Relaxed surfaces of Na4CuSc2ZrIn3S12 (C2/m)

Miller indices refer to the conventional cell with roughly a = 13.0 Å, b = 7.5 Å, c = 19.6 Å, beta = 102.8°. A slab's termination, or an adsorbate's site, needn't be the most stable one. Unless it was free, the lattice is the bulk crystal's, which may come from another functional.

A (001) slab (2 Cu, 6 In, 8 Na, 24 S, 4 Sc and 2 Zr atoms), relaxed in r2SCAN+rVV10:
46
Lattice="7.5245 0 0 3.7204 6.5404 0 0 0 32.8413" pbc="T T F"
Cu 1.967 1.144 7.818
S 0.101 0.059 8.397
S 3.855 0.082 8.355
S 1.977 3.311 8.355
S 5.736 3.336 8.435
Zr 3.88 2.257 9.673
Sc 7.604 2.244 9.787
Sc 5.71 5.5 9.787
In 9.501 5.526 9.92
S 2.004 1.166 11.253
S 5.728 1.202 11.293
S 3.877 4.385 11.293
S 7.606 4.424 11.27
Na 0.126 0.073 13.091
Na 3.859 0.069 13.093
Na 1.968 3.32 13.093
Na 5.747 3.343 13.146
S 3.856 2.243 14.948
S 7.622 2.243 14.947
S 5.718 5.516 14.947
S 9.48 5.514 14.943
In 1.983 1.154 16.421
In 5.746 1.154 16.421
In 3.844 4.424 16.421
In 7.606 4.424 16.421
S 0.11 0.064 17.893
S 3.869 0.065 17.895
S 1.969 3.331 17.895
S 5.732 3.334 17.898
Na 3.841 2.234 19.75
Na 7.632 2.238 19.749
Na 5.719 5.527 19.749
Na 9.465 5.505 19.696
S 5.763 1.106 21.548
S 3.81 4.463 21.548
S 1.963 1.142 21.588
S 7.606 4.424 21.571
In 5.71 3.321 22.921
Sc 3.888 0.063 23.054
Sc 1.977 3.348 23.054
Zr 0.087 0.05 23.168
S 3.866 2.249 24.444
S 9.476 5.511 24.406
S 7.636 2.226 24.486
S 5.71 5.537 24.486
Cu 2 1.163 25.023

A (223) slab (8 Cu, 24 In, 32 Na, 96 S, 16 Sc and 8 Zr atoms), relaxed in r2SCAN+rVV10:
184
Lattice="7.5245 0 0 -3.3901 45.0919 0 0 0 25.0078" pbc="T T F"
S 0.039 4.233 7.568
S 4.157 4.615 7.616
S 2.075 26.849 7.837
S -1.71 26.892 7.978
S 0.221 41.729 7.967
S 3.99 41.701 7.953
Na -1.63 43.976 8.013
S 2.032 19.137 8.1
S 5.795 19.126 8.078
Na 2.019 43.892 8.073
S 3.561 1.125 8.221
Sc 5.652 2.722 8.218
Na 0.153 21.311 8.174
Na 3.927 21.304 8.2
S 2.072 23.454 8.21
S 4.082 33.67 8.208
S 7.282 0.756 8.315
S -1.739 23.455 8.319
S 0.397 33.929 8.322
Na -1.606 35.959 8.253
Na 2.188 36.031 8.281
S 0.239 38.226 8.344
In 2.191 3.398 8.417
Cu 6.023 5.639 8.395
S 2.084 11.247 8.448
S 5.799 11.199 8.383
Na 0.159 13.404 8.409
Na 3.933 13.415 8.424
Sc 0.167 25.287 8.411
S 4.011 38.193 8.359
In -1.653 40.072 8.446
In 2.114 40.068 8.435
S 2.03 15.631 8.489
S 5.795 15.629 8.501
Zr 3.964 25.35 8.467
In 0.153 17.486 8.587
In 3.911 17.482 8.573
S 2.09 7.817 8.747
S 3.874 30.23 8.718
S 0.202 30.372 8.66
Sc 2.093 32.107 8.732
S 5.813 7.806 8.826
In -1.474 32.247 8.754
Sc 0.2 9.546 8.895
Zr 3.922 9.565 8.952
Cu 2.507 28.52 9.227
Cu -1.707 26.677 10.242
S 5.569 2.71 10.722
Sc 3.628 1.002 10.834
Zr 7.448 0.98 10.76
In 2.018 23.463 10.833
Na 0.247 42.16 10.798
Na 3.99 42.174 10.813
S 1.75 2.761 10.859
Na 5.783 19.58 10.917
Sc -1.692 23.498 10.944
S 0.137 25.304 10.854
S 3.988 25.356 10.886
Na 2.04 19.607 10.956
In 0.234 38.171 11.002
In 3.999 38.176 11.008
S -1.647 40.023 11.004
S 2.113 40.022 10.993
S -1.621 44.246 10.96
S 2.117 44.267 11.028
S 0.151 17.463 11.143
S 3.906 17.464 11.13
S 0.137 21.675 11.101
S 3.923 21.723 11.108
Na 4.004 34.23 11.053
Na 0.241 34.257 11.115
Na 5.833 11.738 11.218
In 2.027 15.613 11.153
In 5.789 15.619 11.163
Zr 3.916 30.188 11.188
Sc 0.192 30.267 11.246
S 2.11 32.097 11.221
S -1.649 36.373 11.159
S 2.123 36.38 11.169
In 2.01 7.667 11.336
Na 2.013 11.711 11.258
S 0.146 13.824 11.297
S 3.909 13.823 11.311
S -1.687 32.082 11.307
S 0.141 9.574 11.351
S 3.978 9.637 11.365
Sc 5.804 7.644 11.451
S -1.676 28.542 11.483
S 2.07 28.513 11.454
S 0.095 5.926 11.594
S 3.931 5.97 11.577
Cu 5.77 4.604 11.871
Cu 1.752 2.372 13.137
S 3.591 1.006 13.43
S 7.427 1.05 13.414
S -1.717 23.526 13.525
S 2.062 23.555 13.554
S 0.153 42.431 13.643
Sc -1.672 44.424 13.557
S 5.819 19.985 13.701
S 0.223 38.245 13.697
S 3.986 38.244 13.711
Na 2.119 40.357 13.75
S 3.991 42.494 13.657
In 2.122 44.401 13.672
S 2.009 15.688 13.839
S 5.781 15.694 13.849
S 2.022 19.971 13.787
Sc 3.94 21.801 13.762
Zr 0.216 21.88 13.819
In -1.657 36.449 13.845
Na -1.701 40.33 13.79
Na 3.891 17.811 13.893
S 0.209 30.345 13.9
S 3.995 30.393 13.906
S 0.226 34.604 13.878
S 3.981 34.605 13.865
In 2.105 36.455 13.855
S 2.015 7.801 13.98
S 5.753 7.822 14.048
S 2.019 12.046 14.015
S 5.779 12.044 14.004
In 0.133 13.892 14
In 3.898 13.897 14.006
Na 0.128 17.838 13.955
S 5.772 4.215 14.149
S 0.144 26.712 14.122
Sc -1.701 28.57 14.064
Na -1.651 32.487 14.091
Na 2.092 32.461 14.052
Zr 0.074 5.996 14.248
Sc 3.894 5.974 14.174
Na 0.142 9.894 14.195
Na 3.885 9.908 14.21
S 3.995 26.763 14.154
In 2.114 28.605 14.174
S 1.953 4.266 14.286
Cu -1.686 25.391 14.765
Cu 1.625 23.548 15.78
Zr 0.21 42.503 16.055
Sc 3.932 42.521 16.113
S -1.681 44.262 16.182
In 5.606 19.821 16.254
Sc 2.039 19.961 16.275
S 3.93 21.696 16.347
S 0.258 21.838 16.29
S 2.042 44.251 16.261
In 0.221 34.586 16.435
In 3.979 34.582 16.421
Zr 0.168 26.718 16.54
S -1.663 36.439 16.507
S 2.102 36.437 16.519
Cu 1.499 1.337 16.613
In 5.332 3.578 16.591
In 2.018 12 16.573
In 5.785 11.996 16.562
S 0.121 13.874 16.649
Sc 3.965 26.781 16.597
Na 0.199 38.653 16.583
Na 3.973 38.664 16.599
S 2.048 40.821 16.56
S -1.667 40.869 16.625
S 0.24 6.22 16.693
S 3.893 13.842 16.664
Na 1.944 16.037 16.727
S 3.735 18.139 16.686
S -1.653 28.612 16.689
Sc 1.87 4.254 16.79
S 3.961 5.851 16.787
Na 5.738 16.109 16.755
S 0.05 18.398 16.799
S 2.06 28.614 16.797
Na 0.205 30.764 16.807
Na 3.979 30.757 16.834
Na 2.113 8.176 16.935
S -1.663 32.942 16.93
S 2.1 32.931 16.908
Na 5.762 8.092 16.995
S 3.911 10.338 17.04
S -1.682 25.176 17.03
S 0.142 10.367 17.055
S 2.057 25.219 17.171
S 3.365 2.361 17.391
S -0.041 2.743 17.44

A (112) slab (6 Cu, 18 In, 24 Na, 72 S, 12 Sc and 6 Zr atoms), relaxed in r2SCAN+rVV10 with the first 46 atoms held:
138
Lattice="7.5245 0 0 -3.5552 24.434 0 0 0 29.3133" pbc="T T F"
S 5.688 2.571 12.647
Zr -0.008 4.28 12.621
S 1.918 2.598 12.716
Sc 3.819 4.343 12.682
S 1.921 6.145 12.832
S 5.713 6.164 12.778
Na 0.068 8.273 13.048
Na 3.826 8.273 13.052
S 1.955 10.397 13.348
S 5.718 10.395 13.352
In 0.081 12.23 13.413
In 3.844 12.23 13.413
S -1.792 14.064 13.479
S 1.97 14.065 13.475
Na 0.095 16.187 13.779
Na 3.861 16.187 13.775
S -1.758 18.316 13.995
S 1.975 18.297 14.049
Sc 3.868 20.117 14.145
S -1.756 21.862 14.111
Zr 0.171 20.18 14.206
S 1.999 21.889 14.18
S 0.039 0.531 15.268
S 3.75 0.498 15.256
Sc 1.892 2.282 15.277
In 5.711 2.36 15.345
S 3.802 4.113 15.319
S 0.081 4.177 15.309
Na 5.685 6.234 15.615
Na 1.948 6.26 15.647
Cu -1.635 23.57 15.556
S 0.052 8.365 15.911
S 3.818 8.364 15.909
In 1.942 10.196 15.974
In 5.704 10.196 15.974
S 0.065 12.028 16.039
S 3.831 12.027 16.037
Na 1.935 14.132 16.301
Na -1.802 14.158 16.333
Cu 1.963 21.257 16.392
S 3.802 16.215 16.639
S 0.081 16.279 16.629
In -1.828 18.032 16.604
Sc 1.991 18.11 16.671
S 0.133 19.894 16.692
S 3.844 19.861 16.68
S 2.005 6.825 7.562
S 5.706 6.832 7.63
S 1.997 10.258 7.641
S 5.718 10.26 7.61
Na 0.098 12.396 7.836
Na 3.855 12.406 7.849
Sc 0.093 8.514 7.88
Zr 3.868 8.528 7.944
S -1.785 14.607 8.19
S 1.977 14.61 8.183
S -1.776 18.135 8.186
S 1.985 18.141 8.207
In 0.103 16.449 8.482
In 3.862 16.448 8.476
Na 0.113 20.291 8.547
Na 3.893 20.282 8.567
S 2.043 22.4 8.836
S 5.602 1.379 8.889
S 1.822 1.41 9.044
S -1.769 22.394 8.951
Sc 0.144 24.199 9.26
Zr 3.935 24.263 9.33
S 0.005 4.529 10.108
S 3.88 4.583 10.138
In 1.958 6.298 10.104
Sc 5.72 6.306 10.143
S 0.089 8.199 10.324
Cu 5.74 3.046 10.391
S 3.905 8.284 10.354
Na 1.947 10.371 10.498
Na 5.773 10.4 10.489
S 0.093 12.473 10.758
S 3.852 12.469 10.764
In -1.789 14.285 10.821
In 1.976 14.284 10.816
S 0.099 16.121 11.011
S 3.857 16.123 11.01
Na -1.789 18.242 11.096
Na 1.996 18.262 11.135
Cu 1.825 0.91 11.26
In 1.988 22.095 11.431
S 0.091 20.276 11.51
S 3.882 20.335 11.503
Sc -1.725 22.13 11.564
S 0.125 23.909 11.694
S 3.953 23.969 11.734
S -1.653 22.933 17.719
Sc 0.03 0.278 17.827
Zr 3.716 0.279 17.849
S 2.071 22.974 17.808
S 1.888 2.113 17.912
S 5.677 2.1 17.936
Na 0.032 4.172 18.238
Na 3.798 4.153 18.248
S 1.925 6.314 18.388
S 5.685 6.313 18.381
In 0.044 8.146 18.567
In 3.806 8.147 18.567
S 1.926 9.975 18.634
S 5.686 9.969 18.632
Na 0.027 12.054 18.883
Na 3.804 12.062 18.915
S 1.941 14.267 19.039
S -1.86 14.239 19.078
Sc 0.057 16.079 19.23
Zr 3.812 16.173 19.308
S 1.921 17.832 19.266
S -1.828 17.855 19.335
Cu 1.607 19.89 19.998
In -2.091 22.132 20.11
Sc 1.961 22.773 20.305
S 3.886 0.248 20.356
S -3.466 24.33 20.46
S 3.473 20.833 20.832
Na 1.905 2.074 20.853
Na 5.761 2.153 20.858
In 1.93 5.97 20.913
In 5.687 5.967 20.907
S 0.048 21.194 20.898
S 0.054 4.282 21.179
S 3.808 4.303 21.206
S 0.039 7.807 21.205
S 3.798 7.833 21.197
Cu -1.81 16.88 21.341
Na 5.646 9.939 21.525
Na 1.9 9.989 21.546
In 1.816 13.729 21.511
Sc -1.849 13.89 21.528
S -0.077 12.102 21.756
S 3.77 12.216 21.842
S 0.029 15.655 21.832
S 3.854 15.729 21.801

A (40-5) slab (8 Cu, 24 In, 32 Na, 96 S, 16 Sc and 8 Zr atoms), relaxed in r2SCAN+rVV10:
184
Lattice="7.5663 0 0 -3.7831 45.2234 0 0 0 24.7139" pbc="T T F"
S -2.017 34.095 7.508
S 2.017 34.095 7.508
S -1.884 26.19 7.71
S 1.884 26.19 7.71
Na 0 28.561 7.726
Na 3.783 28.399 7.792
S 0 11.265 7.901
S 3.783 11.31 7.853
S 0 3.422 7.984
S 3.783 3.429 7.996
S -2.007 30.537 8.015
S 2.007 30.537 8.015
Na 1.896 5.692 8.077
Na 5.67 5.692 8.077
S 1.957 18.2 8.069
S 5.609 18.2 8.069
Na 0 20.418 8.055
Na 3.783 20.462 8.08
S -1.892 22.679 8.123
S 1.892 22.679 8.123
Zr 3.783 32.316 8.111
Cu 3.783 35.23 8.142
S 3.783 7.843 8.165
In 0 24.546 8.199
In 3.783 24.552 8.194
S 0 7.823 8.255
Sc 1.906 9.757 8.297
Sc 5.66 9.757 8.297
S 0 40.62 8.43
S 3.783 40.662 8.404
Na -1.891 42.869 8.385
Na 1.891 42.869 8.385
S 0 45.142 8.426
S 3.783 45.14 8.437
In 1.891 1.786 8.49
In 5.675 1.786 8.49
S 1.95 14.727 8.544
S 5.616 14.727 8.544
In 0 16.631 8.608
Zr 3.783 16.434 8.675
Cu 3.783 13.281 8.936
In 0 34.361 8.893
S 0 37.121 8.923
S 3.783 37.288 8.864
Sc -1.905 39.042 8.893
Sc 1.905 39.042 8.893
Cu 0 11.009 10.172
Na -1.895 26.668 10.524
Na 1.895 26.668 10.524
Sc -1.846 30.614 10.482
Sc 1.846 30.614 10.482
S 3.783 32.348 10.539
S 0 32.413 10.559
S 0 28.797 10.699
S 3.783 28.8 10.728
Na 0 3.908 10.811
Na 3.783 3.952 10.803
In 3.783 7.824 10.751
Zr 0 7.987 10.783
S 1.849 9.694 10.784
S 5.717 9.694 10.784
In -1.894 22.658 10.771
In 1.894 22.658 10.771
S 0 24.508 10.753
S 3.783 24.514 10.752
Na 1.867 18.709 10.903
Na 5.699 18.709 10.903
S 0 20.858 10.935
S 3.783 20.857 10.944
S 1.896 1.778 11.048
S 5.67 1.778 11.048
S 1.844 6.042 10.962
S 5.723 6.042 10.962
S 0 16.529 11.116
S 3.783 16.566 11.085
In 0 45.157 11.079
In 3.783 45.156 11.083
Sc 1.885 14.637 11.156
Sc 5.681 14.637 11.156
Na 0 41.218 11.204
Na 3.783 41.274 11.182
S 0 12.958 11.315
S 3.783 12.988 11.294
S -1.888 43.36 11.254
S 1.888 43.36 11.254
Zr 3.783 37.069 11.43
S -1.98 39.103 11.359
S 1.98 39.103 11.359
In 0 37.366 11.474
S -1.916 35.433 11.554
S 1.916 35.433 11.554
Cu 3.783 34.125 11.914
Cu 0 31.977 12.799
In 3.783 28.736 13.24
S -1.867 30.669 13.16
S 1.867 30.669 13.16
Zr 0 29.033 13.284
S 0 7.921 13.398
S 3.783 7.891 13.42
S -1.803 26.999 13.355
S 1.803 26.999 13.355
S -1.895 22.742 13.46
S 1.895 22.742 13.46
Na 0 24.827 13.531
Na 3.783 24.883 13.51
S 0 4.349 13.598
S 3.783 4.312 13.629
Sc 1.885 6.242 13.558
Sc 5.681 6.242 13.558
In 0 20.946 13.63
In 3.783 20.945 13.634
S 1.896 19.1 13.666
S 5.67 19.1 13.666
S 0 0.02 13.779
S 3.783 0.021 13.77
Na 1.867 2.169 13.811
Na 5.699 2.169 13.811
S 1.844 14.836 13.752
S 5.723 14.836 13.752
S 1.849 11.185 13.929
S 5.717 11.185 13.929
Zr 0 12.891 13.931
Na 3.783 16.926 13.911
Na 0 16.97 13.903
In -1.89 43.444 13.942
In 1.89 43.444 13.942
In 3.783 13.054 13.963
S 0 37.302 13.985
S 3.783 37.304 14.015
S 0 41.588 13.962
S 3.783 41.594 13.961
S 3.783 33.689 14.155
S 0 33.754 14.174
Sc -1.937 35.488 14.232
Sc 1.937 35.488 14.232
Na -1.888 39.434 14.189
Na 1.888 39.434 14.189
Cu 0 9.869 14.542
Cu 3.783 7.597 15.778
Sc -1.878 27.06 15.821
Sc 1.878 27.06 15.821
S 3.783 28.981 15.79
In 3.783 31.741 15.821
S 0 28.814 15.85
Zr 3.783 4.445 16.039
In 0 4.248 16.105
S 1.95 6.151 16.17
S 5.616 6.151 16.17
In 1.891 19.093 16.224
In 5.675 19.093 16.224
S 0 20.962 16.277
S 3.783 20.96 16.288
Na -1.892 23.233 16.329
Na 1.892 23.233 16.329
S 0 25.439 16.31
S 3.783 25.482 16.284
Sc 1.906 11.121 16.417
Sc 5.66 11.121 16.417
S 3.783 13.035 16.548
S 0 13.055 16.459
In 0 41.55 16.52
In 3.783 41.556 16.515
Na 3.783 0.417 16.634
S 1.957 2.678 16.645
S 5.609 2.678 16.645
Na 1.896 15.187 16.636
Na 5.67 15.187 16.636
Cu 0 30.872 16.572
Zr 0 33.786 16.603
S -1.891 43.422 16.591
S 1.891 43.422 16.591
Na 0 0.46 16.659
S 3.783 17.449 16.718
S 0 17.457 16.73
S -1.776 35.565 16.699
S 1.776 35.565 16.699
S 0 9.613 16.813
S 3.783 9.568 16.86
Na 0 37.703 16.922
Na 3.783 37.54 16.987
S -1.899 39.911 17.004
S 1.899 39.911 17.004
S -1.767 32.007 17.205
S 1.767 32.007 17.205
